Relaxed structures: R-3m B13C2(0001) on C2/c CaAl4O7(110)

3 cells of B13C2(0001) on 2 of CaAl4O7(110), with [11-20] along [001]; the film is strained by +4.7% and −4.9% in the plane and +0.3% along its normal. The learned potential PET-MAD placed the film on the substrate, for up to three pairs of terminations. DFT then relaxed up to 6 Å on each side of the interface, with the rest of the substrate held and the rest of the film rigid, and the same atoms of each slab alone.

The interface (48 Al, 117 B, 18 C, 12 Ca and 84 O atoms), relaxed in r2SCAN+rVV10:
279
Lattice="5.441 0 0 1.7627 15.1487 0 0 0 46.08" pbc="T T F"
O 2.702 5.923 6.503
O 6.304 13.498 6.503
Al 4.141 5.222 6.984
Al 2.302 12.797 6.984
O 2.099 1.911 7.129
O 5.701 9.486 7.129
O 5.363 6.343 7.262
O 3.524 13.918 7.262
Ca 0.384 0.714 7.454
Ca 3.986 8.288 7.454
Al 1.546 6.052 7.815
Al 5.148 13.627 7.815
O 4.189 3.77 7.895
O 2.35 11.344 7.895
Al 2.567 2.975 8.342
Al 6.169 10.549 8.342
O 1.46 4.41 8.6
O 5.062 11.985 8.6
O 2.264 7.305 8.778
O 5.865 14.879 8.778
Al 5.374 3.699 9.259
Al 3.535 11.273 9.259
O 0.314 2.017 9.487
O 3.916 9.591 9.487
O 3.052 2.376 9.943
O 1.213 9.95 9.943
Al 3.607 0.711 10.114
Al 1.768 8.286 10.114
O 4.851 4.668 10.574
O 3.011 12.242 10.574
O 5.637 7.552 10.657
O 3.798 15.126 10.657
Al 0.885 1.298 10.981
Al 4.487 8.873 10.981
O 4.749 0.564 11.488
Al 5.534 5.973 11.487
O 2.91 8.138 11.488
Al 3.695 13.548 11.487
Ca 3.123 3.783 11.902
Ca 6.725 11.357 11.902
O 1.704 5.653 12.081
O 5.306 13.227 12.081
O 1.395 2.272 12.303
O 4.997 9.847 12.303
Al 2.81 6.856 12.733
Al 6.412 14.43 12.733
O 4.424 6.198 12.837
O 2.585 13.772 12.837
O 4.542 3.363 13.732
O 2.703 10.937 13.732
Al 0.715 2.705 13.836
Al 4.317 10.28 13.836
O 2.13 7.289 14.266
O 5.732 14.863 14.266
O 1.822 3.908 14.488
O 5.424 11.482 14.488
Ca 5.843 5.778 14.667
Ca 4.004 13.352 14.667
O 0.608 1.424 15.083
Al 3.436 3.602 15.079
O 4.21 8.998 15.083
Al 1.597 11.176 15.079
Al 4.481 0.691 15.59
Al 2.642 8.265 15.59
O 3.329 2.015 15.902
O 1.49 9.589 15.902
O 4.116 4.92 15.974
O 2.276 12.494 15.974
Al 1.76 1.302 16.437
Al 5.362 8.876 16.437
O 5.843 7.202 16.642
O 4.004 14.777 16.642
O 3.123 7.543 17.114
O 6.725 15.117 17.114
Al 3.604 5.869 17.319
Al 1.765 13.443 17.319
O 1.249 2.251 17.782
O 4.851 9.825 17.782
O 2.036 5.156 17.854
O 5.638 12.73 17.854
Al 0.884 6.48 18.166
Al 4.486 14.054 18.166
Al 1.929 3.569 18.677
O 4.756 5.747 18.673
Al 5.531 11.143 18.677
O 2.917 13.321 18.673
Ca 4.962 1.393 19.089
Ca 3.123 8.967 19.089
O 3.543 3.262 19.268
O 1.704 10.837 19.268
O 1.395 7.456 19.491
O 4.997 15.031 19.491
Al 4.649 4.465 19.92
Al 2.81 12.04 19.92
O 0.822 3.808 20.024
O 4.424 11.382 20.024
O 0.94 0.973 20.92
O 4.542 8.547 20.92
Al 2.554 0.315 21.024
Al 6.156 7.889 21.024
O 3.97 4.899 21.453
O 2.13 12.473 21.453
O 3.661 1.518 21.675
O 1.822 9.092 21.675
Ca 2.242 3.388 21.855
Ca 5.843 10.962 21.855
O 4.26 14.169 22.239
Al 5.271 1.213 22.273
O 6.044 6.614 22.277
Al 3.436 8.785 22.274
Al 2.656 13.484 22.723
Al 4.446 5.893 22.775
O 0.524 2.566 23.112
O 3.291 7.216 23.122
O 6.923 14.774 23.104
O 4.153 10.1 23.156
Al 1.697 6.484 23.694
Al 5.324 14.034 23.695
O 2.41 4.924 24.032
O 3.336 12.725 24.126
O 5.094 5.177 24.235
O 6.048 12.522 24.163
Al 5.408 3.473 24.463
Al 3.54 11.035 24.468
O 3.829 2.751 24.941
O 1.949 10.349 24.922
O 1.121 7.448 25.024
O 4.701 15.055 24.956
Al 2.724 4.022 25.513
Al 6.265 11.57 25.64
Al 3.728 1.183 25.798
O 1.098 3.396 25.822
Al 1.871 8.795 25.792
O 5.416 0.792 25.948
O 4.573 11.035 25.915
Ca 2.847 14.068 25.86
Ca 4.715 6.522 26.103
O 3.54 8.453 26.148
Al 0.794 1.999 26.923
O 3.607 4.646 26.945
O 1.717 12.313 26.959
O 2.56 1.651 27.136
O 6.21 9.492 27.062
Al 4.359 9.686 27.102
B 3.839 3.949 28.222
B 2.375 12.542 28.225
B 3.14 2.275 28.346
B 4.885 2.429 28.376
B 6.372 8.863 28.376
B 3.302 14.051 28.442
B 5.582 7.343 28.504
B 1.771 7.412 28.526
B 4.11 12.649 28.455
C 3.634 9.716 28.916
B 2.459 3.726 29.338
B 5.303 3.82 29.326
C 1.156 4.596 29.265
B 2.407 8.835 29.335
B 3.421 11.26 29.293
C 5.976 14.77 29.268
B 4.076 1.19 29.396
B 1.035 6.169 29.45
B 4.892 8.769 29.374
B 1.824 13.894 29.352
B 4.709 13.933 29.405
B 3.843 4.609 29.922
B 1.936 12.121 29.936
B 2.588 2.023 30
B 5.416 2.093 30.006
B 2.448 7.091 30.04
B 6.307 9.639 29.982
B 4.798 12.145 29.965
B 3.22 14.754 30.012
B 4.988 7.039 30.069
C 1.29 1.193 30.3
C 3.713 6.159 30.314
C 6.104 11.249 30.269
B 3.021 3.45 31.026
B 4.839 3.5 31.033
B 1.826 8.494 31.022
B 3.369 11.943 31.005
B 2.392 13.531 31.037
B 4.027 1.832 31.076
B 1.009 6.887 31.141
B 5.472 8.46 31.058
B 4.189 13.574 31.082
B 1.343 1.24 31.742
B 6.156 11.317 31.727
B 3.73 6.209 31.755
B 3.507 10.733 32.337
B 4.146 0.644 32.368
B 2.083 4.101 32.365
B 5.726 4.083 32.368
B 1.114 5.674 32.382
B 2.711 9.127 32.367
B 4.492 9.149 32.363
B 5.099 14.179 32.38
B 6.886 14.198 32.365
C 1.421 1.32 33.161
C 3.822 6.37 33.161
C 6.223 11.419 33.161
B 0.134 0.442 33.445
B 2.735 0.418 33.438
B 1.257 2.917 33.438
B 2.535 5.492 33.445
B 5.136 5.467 33.438
B 3.658 7.967 33.438
B 2.096 10.517 33.438
B 4.936 10.541 33.445
B 6.059 13.017 33.438
B 4.109 1.28 34.05
B 2.631 3.778 34.049
B 5.23 3.755 34.039
B 1.069 6.329 34.05
B 2.19 8.804 34.039
B 5.032 8.827 34.049
B 3.47 11.379 34.05
B 1.992 13.877 34.049
B 4.591 13.854 34.039
C 3.945 2.876 34.326
C 6.346 7.925 34.326
C 3.306 12.975 34.326
B 3.287 0.085 35.115
B 5.05 0.109 35.101
B 1.21 3.549 35.125
B 5.689 5.135 35.115
B 2.01 5.158 35.101
B 3.612 8.598 35.125
B 2.649 10.184 35.115
B 4.411 10.208 35.101
B 6.013 13.648 35.125
B 3.951 2.942 35.748
B 6.352 7.992 35.748
B 3.313 13.041 35.748
B 0.536 0.739 36.379
B 2.937 5.788 36.379
B 5.338 10.838 36.379
B 2.314 0.73 36.464
B 1.311 2.352 36.456
B 4.715 5.78 36.464
B 3.712 7.402 36.456
B 1.675 10.829 36.464
B 6.114 12.451 36.456
C 3.98 2.981 37.191
C 0.94 8.03 37.191
C 3.341 13.08 37.191
B 5.311 2.132 37.447
B 3.875 4.563 37.448
B 2.271 7.182 37.447
B 6.276 9.613 37.448
B 4.673 12.232 37.447
B 3.236 14.662 37.448
B 2.717 2.129 37.566
B 5.118 7.179 37.566
B 2.078 12.228 37.566
B 5.361 0.342 37.871
B 2.321 5.391 37.871
B 4.722 10.441 37.871
B 2.809 0.324 38.228
B 1.187 2.985 38.242
B 5.21 5.373 38.228
B 3.588 8.034 38.242
B 2.171 10.423 38.228
B 5.989 13.084 38.242
C 1.119 4.576 38.584
C 3.521 9.625 38.584
C 5.922 14.675 38.584
B 2.022 1.665 39.027
B 4.423 6.715 39.027
B 1.383 11.764 39.027
B 1.283 0.176 39.116
B 0.353 1.638 39.11
B 3.684 5.226 39.116
B 2.754 6.687 39.11
B 6.086 10.275 39.116
B 5.156 11.737 39.11
B 5.132 0.162 39.587
B 2.093 5.212 39.587
B 4.494 10.261 39.587

The strained slab of R-3m B13C2(0001) alone (117 B and 18 C atoms), relaxed in r2SCAN+rVV10:
135
Lattice="5.441 0 0 1.7627 15.1487 0 0 0 25.6" pbc="T T F"
B 3.271 2.484 7.228
B 4.88 2.534 7.233
B 4.028 3.903 7.231
B 5.673 7.534 7.228
B 1.841 7.584 7.233
B 6.43 8.953 7.231
B 2.633 12.583 7.228
B 4.242 12.633 7.233
B 3.389 14.003 7.231
C 1.274 4.708 8
C 3.676 9.758 8
C 6.076 14.807 8
B 4.151 1.227 8.125
B 2.562 3.834 8.129
B 5.466 3.87 8.147
B 1.112 6.277 8.125
B 2.427 8.92 8.146
B 4.963 8.883 8.129
B 3.513 11.326 8.125
B 1.923 13.933 8.129
B 4.828 13.969 8.147
B 2.651 2.074 8.783
B 5.548 2.107 8.771
B 3.961 4.707 8.765
B 5.053 7.124 8.783
B 2.509 7.157 8.771
B 6.362 9.756 8.765
B 2.013 12.173 8.783
B 4.91 12.206 8.771
B 3.322 14.806 8.765
C 1.39 1.216 9.095
C 3.791 6.266 9.095
C 6.192 11.316 9.095
B 4.115 1.882 9.832
B 3.12 3.505 9.829
B 4.937 3.527 9.829
B 1.076 6.932 9.832
B 1.898 8.577 9.828
B 5.522 8.555 9.829
B 3.477 11.981 9.832
B 2.482 13.605 9.829
B 4.298 13.626 9.829
B 1.411 1.263 10.546
B 3.812 6.313 10.546
B 6.213 11.362 10.546
B 4.231 0.698 11.151
B 5.82 4.136 11.162
B 2.171 4.16 11.156
B 1.192 5.747 11.151
B 2.781 9.186 11.162
B 4.572 9.209 11.156
B 3.593 10.797 11.151
B 5.182 14.235 11.162
B 6.973 14.259 11.156
C 1.507 1.382 11.953
C 3.908 6.432 11.953
C 6.309 11.481 11.953
B 0.22 0.504 12.236
B 2.82 0.48 12.23
B 1.343 2.979 12.23
B 5.221 5.529 12.23
B 2.621 5.554 12.236
B 3.744 8.029 12.23
B 2.182 10.579 12.23
B 5.022 10.604 12.236
B 6.145 13.079 12.23
B 4.194 1.342 12.841
B 2.716 3.84 12.84
B 5.316 3.817 12.831
B 1.154 6.391 12.841
B 2.276 8.867 12.831
B 5.117 8.889 12.84
B 3.556 11.441 12.841
B 2.078 13.939 12.84
B 4.677 13.916 12.831
C 4.03 2.938 13.118
C 0.99 7.987 13.118
C 3.392 13.037 13.118
B 3.373 0.147 13.907
B 5.135 0.171 13.893
B 1.296 3.611 13.917
B 2.095 5.221 13.893
B 5.774 5.197 13.907
B 3.697 8.661 13.917
B 2.735 10.246 13.907
B 4.497 10.27 13.893
B 6.099 13.71 13.917
B 4.037 3.004 14.539
B 0.997 8.054 14.539
B 3.398 13.103 14.539
B 0.621 0.801 15.171
B 1.397 2.414 15.248
B 3.023 5.85 15.171
B 3.798 7.464 15.248
B 5.424 10.9 15.171
B 6.199 12.513 15.248
B 2.4 0.792 15.256
B 4.801 5.842 15.256
B 1.761 10.891 15.256
C 4.065 3.043 15.982
C 1.026 8.092 15.982
C 3.427 13.142 15.982
B 5.397 2.195 16.238
B 3.961 4.625 16.24
B 2.357 7.244 16.238
B 6.362 9.675 16.24
B 4.758 12.294 16.238
B 3.322 14.724 16.24
B 2.802 2.191 16.357
B 5.204 7.241 16.357
B 2.164 12.29 16.357
B 5.446 0.404 16.662
B 2.407 5.454 16.662
B 4.808 10.503 16.662
B 2.895 0.386 17.019
B 1.273 3.047 17.034
B 5.296 5.436 17.019
B 3.674 8.096 17.034
B 2.256 10.485 17.019
B 6.075 13.146 17.034
C 1.205 4.638 17.376
C 3.606 9.687 17.376
C 6.008 14.737 17.376
B 2.108 1.727 17.819
B 4.509 6.777 17.819
B 1.469 11.827 17.819
B 1.369 0.238 17.907
B 0.439 1.7 17.901
B 3.77 5.288 17.907
B 2.84 6.749 17.901
B 6.171 10.337 17.907
B 5.241 11.799 17.901
B 5.218 0.224 18.379
B 2.178 5.274 18.379
B 4.58 10.324 18.379

The interface (48 Al, 117 B, 18 C, 12 Ca and 84 O atoms), relaxed in r2SCAN+rVV10:
279
Lattice="5.441 0 0 1.7627 15.1487 0 0 0 46.08" pbc="T T F"
O 2.702 5.923 6.662
O 6.304 13.498 6.662
Al 4.141 5.222 7.143
Al 2.302 12.797 7.143
O 2.099 1.911 7.288
O 5.701 9.486 7.288
O 5.363 6.343 7.421
O 3.524 13.918 7.421
Ca 0.384 0.714 7.613
Ca 3.986 8.288 7.613
Al 1.546 6.052 7.973
Al 5.148 13.627 7.973
O 4.189 3.77 8.053
O 2.35 11.344 8.053
Al 2.567 2.975 8.501
Al 6.169 10.549 8.501
O 1.46 4.41 8.759
O 5.062 11.985 8.759
O 2.264 7.305 8.937
O 5.865 14.879 8.937
Al 5.374 3.699 9.418
Al 3.535 11.273 9.418
O 0.314 2.017 9.645
O 3.916 9.591 9.645
O 3.052 2.376 10.102
O 1.213 9.95 10.102
Al 3.607 0.711 10.273
Al 1.768 8.286 10.273
O 4.851 4.668 10.733
O 3.011 12.242 10.733
O 5.637 7.552 10.816
O 3.798 15.126 10.816
Al 0.885 1.298 11.14
Al 4.487 8.873 11.14
O 4.749 0.564 11.647
Al 5.534 5.973 11.646
O 2.91 8.138 11.647
Al 3.695 13.548 11.646
Ca 3.123 3.783 12.06
Ca 6.725 11.357 12.06
O 1.704 5.653 12.24
O 5.306 13.227 12.24
O 1.395 2.272 12.462
O 4.997 9.847 12.462
Al 2.81 6.856 12.891
Al 6.412 14.43 12.891
O 4.424 6.198 12.995
O 2.585 13.772 12.995
O 4.542 3.363 13.891
O 2.703 10.937 13.891
Al 0.715 2.705 13.995
Al 4.317 10.28 13.995
O 2.13 7.289 14.424
O 5.732 14.863 14.424
O 1.822 3.908 14.647
O 5.424 11.482 14.647
Ca 5.843 5.778 14.826
Ca 4.004 13.352 14.826
O 0.608 1.424 15.242
Al 3.436 3.602 15.238
O 4.21 8.998 15.242
Al 1.597 11.176 15.238
Al 4.481 0.691 15.749
Al 2.642 8.265 15.749
O 3.329 2.015 16.061
O 4.116 4.92 16.133
O 1.49 9.589 16.061
O 2.276 12.494 16.133
Al 1.76 1.302 16.596
Al 5.362 8.876 16.596
O 5.843 7.202 16.801
O 4.004 14.777 16.801
O 3.123 7.543 17.273
O 6.725 15.117 17.273
Al 3.604 5.869 17.478
Al 1.765 13.443 17.478
O 1.249 2.251 17.941
O 4.851 9.825 17.941
O 2.036 5.156 18.013
O 5.638 12.73 18.013
Al 0.884 6.48 18.325
Al 4.486 14.054 18.325
Al 1.929 3.569 18.836
O 4.756 5.747 18.832
Al 5.531 11.143 18.836
O 2.917 13.321 18.832
Ca 4.962 1.393 19.248
Ca 3.123 8.967 19.248
O 3.543 3.262 19.427
O 1.704 10.837 19.427
O 1.395 7.456 19.649
O 4.997 15.031 19.649
Al 4.649 4.465 20.079
Al 2.81 12.04 20.079
O 0.822 3.808 20.183
O 4.424 11.382 20.183
O 0.94 0.973 21.078
O 4.542 8.547 21.078
Al 2.554 0.315 21.183
Al 6.156 7.889 21.183
O 3.97 4.899 21.612
O 2.13 12.473 21.612
O 3.661 1.518 21.834
O 1.822 9.092 21.834
Ca 2.242 3.388 22.014
Ca 5.843 10.962 22.014
Al 5.272 1.208 22.415
Al 3.439 8.807 22.419
O 4.235 14.139 22.406
O 6.075 6.644 22.474
Al 4.492 5.856 22.945
Al 2.665 13.44 22.938
O 0.438 2.604 23.229
O 6.951 14.759 23.21
O 3.415 7.248 23.294
O 4.053 10.153 23.306
Al 1.826 6.547 23.81
Al 5.391 14.086 23.773
O 2.41 4.896 23.941
O 5.813 12.406 24.088
O 5.089 5.173 24.456
O 3.05 12.705 24.502
Al 5.397 3.445 24.641
Al 3.621 11.06 24.705
O 4.773 15.101 25.008
O 1.452 7.54 25.197
O 3.868 2.813 25.342
Al 2.715 4.161 25.508
O 2.101 10.411 25.484
Al 6.323 11.794 25.673
O 1.23 3.29 25.83
O 4.861 10.754 25.936
Al 3.814 1.1 26.034
O 5.519 0.799 26.074
Ca 4.944 6.726 26.179
Al 1.929 8.821 26.289
Ca 3.148 14.126 26.376
O 3.071 5.42 26.658
Al 1.012 1.965 26.989
O 6.335 13.026 26.952
O 3.39 8.543 27.296
O 2.539 0.913 27.361
O 6.008 8.797 27.389
Al 4.57 9.94 27.481
B 3.244 5.72 28.004
B 3.57 11.687 28.215
B 6.6 12.987 28.428
B 5.058 2.209 28.55
B 4.744 6.508 28.69
B 3.901 8.042 28.748
B 5.663 8.07 28.663
B 2.573 1.489 28.773
B 1.635 2.948 28.784
B 3.489 2.979 28.794
B 2.035 11.497 28.757
B 2.906 13.084 28.768
C 2.28 5.814 29.231
C 5.321 0.85 29.288
C 4.65 10.928 29.259
B 0.911 6.653 29.54
B 1.831 14.354 29.518
B 5.973 11.722 29.591
B 2.462 4.244 29.677
B 4.742 9.28 29.702
B 1.165 1.609 29.812
B 3.974 1.643 29.835
B 3.429 6.712 29.845
B 3.376 11.758 29.904
B 5.885 13.467 30.134
B 4.981 5.893 30.332
B 6.243 8.439 30.285
B 2.615 0.757 30.398
B 1.08 3.4 30.373
B 3.373 8.424 30.374
B 1.931 10.903 30.384
B 3.265 13.523 30.401
B 3.886 3.432 30.456
C 2.066 9.312 30.645
C 4.604 14.327 30.64
C 5.192 4.293 30.663
B 6.402 12.084 31.327
B 1.802 13.742 31.337
B 1.659 1.974 31.449
B 4.035 7.046 31.437
B 5.837 7.059 31.354
B 4.819 8.667 31.398
B 3.424 2.007 31.482
B 2.455 3.624 31.458
B 2.748 12.117 31.47
B 5.164 4.266 32.107
B 2.019 9.24 32.089
B 4.595 14.276 32.096
B 0.732 1.371 32.737
B 4.399 1.353 32.739
B 2.323 4.824 32.719
B 1.349 6.413 32.695
B 3.138 6.426 32.729
B 4.726 9.873 32.699
B 3.732 11.461 32.735
B 5.513 11.502 32.689
B 7.115 14.918 32.686
C 5.046 4.138 33.514
C 2.006 9.188 33.514
C 4.407 14.237 33.514
B 5.21 2.541 33.79
B 0.892 5.016 33.797
B 3.732 5.041 33.791
B 2.17 7.59 33.79
B 3.293 10.066 33.797
B 6.134 10.09 33.791
B 4.571 12.64 33.79
B 3.094 15.14 33.791
B 5.694 15.115 33.797
B 1.237 1.703 34.392
B 3.836 1.68 34.401
B 2.358 4.179 34.402
B 0.797 6.73 34.401
B 3.638 6.753 34.392
B 4.76 9.228 34.402
B 3.198 11.78 34.401
B 6.039 11.803 34.392
B 1.72 14.278 34.402
C 2.522 2.583 34.678
C 4.923 7.632 34.678
C 1.884 12.682 34.678
B 0.784 0.301 35.482
B 4.423 0.279 35.486
B 5.241 1.904 35.495
B 1.383 5.329 35.486
B 3.185 5.35 35.482
B 2.202 6.953 35.495
B 3.784 10.378 35.486
B 5.587 10.4 35.482
B 4.603 12.003 35.495
B 2.149 2.317 36.039
B 4.55 7.367 36.039
B 1.51 12.417 36.039
B 5.079 3.085 36.792
B 4.108 4.658 36.794
B 5.916 4.706 36.828
B 2.039 8.135 36.792
B 6.509 9.707 36.794
B 2.876 9.756 36.828
B 4.44 13.184 36.792
B 3.47 14.757 36.794
B 5.277 14.805 36.828
C 2.3 2.357 37.498
C 4.701 7.407 37.498
C 1.661 12.457 37.498
B 3.574 3.219 37.778
B 5.975 8.269 37.778
B 2.935 13.318 37.778
B 2.492 0.819 37.883
B 1.045 3.254 37.887
B 4.894 5.869 37.883
B 3.446 8.303 37.887
B 1.854 10.918 37.883
B 5.848 13.353 37.887
B 5.079 2.371 38.479
B 0.957 5.027 38.535
B 3.479 5.002 38.464
B 2.039 7.42 38.479
B 3.358 10.077 38.535
B 5.881 10.052 38.464
B 4.441 12.47 38.479
B 2.841 15.101 38.464
B 5.759 15.126 38.535
C 5.237 0.815 38.612
C 2.198 5.865 38.612
C 4.599 10.915 38.612
B 4.156 3.614 39.344
B 1.116 8.663 39.344
B 3.517 13.713 39.344
B 5.784 3.664 39.408
B 4.922 5.047 39.408
B 2.745 8.714 39.408
B 1.883 10.097 39.408
B 5.146 13.763 39.408
B 4.284 15.146 39.408

The strained slab of R-3m B13C2(0001) alone (117 B and 18 C atoms), relaxed in r2SCAN+rVV10:
135
Lattice="5.441 0 0 1.7627 15.1487 0 0 0 25.6" pbc="T T F"
B 0.778 1.442 7.212
B 3.18 6.492 7.213
B 5.58 11.541 7.212
B 2.395 1.473 7.685
B 1.463 2.94 7.694
B 4.797 6.523 7.686
B 3.864 7.99 7.694
B 1.756 11.572 7.685
B 6.264 13.039 7.694
B 3.131 2.962 7.79
B 5.533 8.013 7.79
B 2.492 13.062 7.79
C 5.243 0.806 8.2
C 2.204 5.856 8.2
C 4.604 10.906 8.199
B 3.922 1.625 8.581
B 2.303 4.28 8.572
B 0.883 6.675 8.581
B 4.704 9.33 8.573
B 3.282 11.724 8.581
B 7.104 14.379 8.572
B 1.021 1.637 8.9
B 3.423 6.687 8.901
B 5.823 11.736 8.9
B 2.566 0.801 9.344
B 0.964 3.416 9.346
B 3.822 3.418 9.256
B 4.968 5.851 9.345
B 3.366 8.466 9.347
B 6.224 8.469 9.256
B 1.927 10.9 9.344
B 3.183 13.518 9.256
B 5.766 13.515 9.346
C 5.084 4.273 9.623
C 2.045 9.322 9.623
C 4.445 14.372 9.623
B 3.396 2.014 10.349
B 5.798 7.064 10.349
B 2.756 12.113 10.349
B 1.614 2.014 10.425
B 2.402 3.628 10.359
B 4.016 7.064 10.425
B 4.804 8.678 10.359
B 6.416 12.114 10.424
B 1.763 13.727 10.359
B 5.034 4.208 11.067
B 1.994 9.257 11.067
B 4.395 14.307 11.067
B 4.358 1.349 11.685
B 0.697 1.38 11.705
B 2.285 4.833 11.679
B 1.319 6.399 11.686
B 3.098 6.429 11.704
B 4.686 9.882 11.679
B 3.72 11.448 11.685
B 5.499 11.479 11.705
B 7.087 14.932 11.679
C 5.009 4.135 12.485
C 1.969 9.185 12.485
C 4.371 14.234 12.485
B 5.173 2.538 12.761
B 0.855 5.013 12.768
B 3.696 5.037 12.761
B 2.134 7.587 12.761
B 3.256 10.062 12.768
B 6.097 10.087 12.761
B 4.535 12.637 12.761
B 3.057 15.137 12.761
B 5.658 15.112 12.768
B 1.2 1.7 13.362
B 3.8 1.677 13.372
B 2.322 4.176 13.373
B 3.601 6.75 13.362
B 6.201 6.727 13.372
B 4.723 9.225 13.373
B 3.161 11.776 13.372
B 6.003 11.799 13.362
B 1.683 14.275 13.373
C 2.486 2.58 13.649
C 4.887 7.629 13.649
C 1.847 12.679 13.649
B 0.747 0.298 14.453
B 4.386 0.276 14.457
B 5.205 1.901 14.466
B 1.347 5.325 14.457
B 3.149 5.347 14.453
B 2.165 6.95 14.466
B 3.748 10.375 14.457
B 5.55 10.397 14.453
B 4.566 12 14.466
B 2.112 2.314 15.01
B 4.513 7.364 15.01
B 1.474 12.414 15.01
B 5.042 3.082 15.763
B 4.071 4.655 15.765
B 5.879 4.703 15.799
B 2.002 8.132 15.763
B 6.473 9.704 15.765
B 2.84 9.753 15.799
B 4.404 13.181 15.763
B 3.433 14.754 15.765
B 5.241 14.802 15.799
C 2.263 2.354 16.469
C 4.664 7.404 16.469
C 1.624 12.453 16.469
B 3.537 3.216 16.748
B 5.938 8.265 16.748
B 2.899 13.315 16.748
B 2.456 0.816 16.854
B 1.008 3.251 16.858
B 4.857 5.865 16.854
B 3.41 8.3 16.858
B 1.817 10.915 16.854
B 5.811 13.35 16.858
B 5.043 2.368 17.45
B 3.443 4.999 17.435
B 2.003 7.417 17.45
B 5.844 10.049 17.435
B 4.404 12.467 17.45
B 2.804 15.098 17.435
B 0.92 5.024 17.506
B 3.321 10.074 17.506
B 5.723 15.123 17.506
C 5.201 0.812 17.582
C 2.161 5.862 17.582
C 4.562 10.911 17.582
B 4.119 3.611 18.315
B 1.079 8.66 18.315
B 3.481 13.71 18.315
B 5.748 3.661 18.379
B 4.886 5.044 18.379
B 2.708 8.711 18.379
B 1.846 10.094 18.379
B 5.109 13.76 18.379
B 4.247 15.143 18.379
